Relaxed structures: Si/Si0.4375Ge0.53125Sn0.03125 on Si0.25Ge0.75(001)

Each layer is strained to the substrate's lattice, and an alloy is one quasirandom cell.

A superlattice of the two layers (Ge27Si67Sn2), relaxed in r2SCAN:
96
Lattice="7.9139 0 0 0 7.9139 0 0 0 32.6034" pbc="T T T"
Si 3.957 0.115 0.742
Si 7.906 3.981 0.667
Si 7.907 7.892 0.652
Si 3.958 3.845 0.758
Si 1.956 0.016 2.012
Si 5.951 0.021 2.019
Si 1.956 3.943 2.021
Si 5.952 3.938 2.03
Si 1.98 5.938 3.325
Si 5.93 5.938 3.327
Si 1.944 1.977 3.356
Si 5.965 1.977 3.366
Si 3.954 1.978 4.65
Si 0 1.977 4.705
Si 3.955 5.937 4.655
Si 7.913 5.937 4.651
Si 3.955 0.001 5.979
Si 0 3.968 5.995
Si 3.955 3.957 5.978
Si 0 7.903 5.996
Si 1.981 3.961 7.31
Si 5.932 3.961 7.309
Si 1.981 7.91 7.308
Si 5.932 7.911 7.308
Si 1.979 1.977 8.628
Si 5.936 1.977 8.628
Si 1.982 5.937 8.633
Si 5.932 5.937 8.634
Si 0.001 1.976 9.952
Si 3.957 1.976 9.952
Si 0.001 5.938 9.954
Si 3.956 5.938 9.953
Si 0.002 0.001 11.283
Si 0.002 3.956 11.271
Si 3.957 3.96 11.265
Si 3.957 7.912 11.278
Si 1.984 3.958 12.591
Si 5.932 3.96 12.584
Si 1.984 7.913 12.608
Si 5.933 7.911 12.603
Si 1.993 1.987 13.919
Si 5.925 1.988 13.907
Si 1.981 5.928 13.926
Si 5.937 5.926 13.923
Si 7.909 2.007 15.198
Si 0.001 5.911 15.248
Si 3.961 5.909 15.247
Si 3.966 2.003 15.259
Ge 7.909 0.032 16.558
Si 7.913 3.93 16.556
Si 3.965 3.963 16.597
Ge 3.969 7.905 16.606
Ge 1.962 3.934 17.938
Ge 1.959 0.022 17.99
Ge 5.96 3.959 17.96
Ge 5.963 7.912 18.024
Ge 1.858 5.924 19.336
Si 6.059 5.918 19.334
Ge 2.003 1.99 19.432
Ge 5.915 1.997 19.444
Ge 0.007 2.004 20.846
Si 3.954 2.004 20.84
Sn 3.982 5.915 20.78
Si 7.888 5.907 20.791
Si 0.018 3.995 22.188
Ge 7.906 7.871 22.214
Ge 3.964 0.099 22.277
Si 3.937 3.859 22.254
Si 1.969 3.977 23.545
Si 5.943 0.005 23.629
Ge 5.945 3.947 23.573
Si 1.971 7.892 23.6
Ge 1.957 1.993 24.914
Si 5.951 1.966 24.937
Si 2.01 5.919 24.917
Si 5.906 5.943 24.942
Ge 3.982 2.005 26.314
Ge 7.884 2.01 26.311
Ge 0.005 5.909 26.285
Si 3.954 5.907 26.286
Ge 7.913 0.014 27.682
Si 7.906 3.948 27.68
Si 3.967 3.995 27.678
Ge 3.961 7.873 27.683
Ge 1.969 3.946 29.032
Ge 1.97 0.011 29.092
Ge 5.947 3.98 29.064
Ge 5.948 7.892 29.111
Ge 1.863 5.921 30.45
Ge 2.01 1.993 30.518
Ge 5.903 1.99 30.514
Si 6.047 5.925 30.456
Si 3.958 1.989 31.934
Ge 7.911 1.987 31.913
Sn 3.977 5.929 31.912
Si 7.888 5.928 31.901
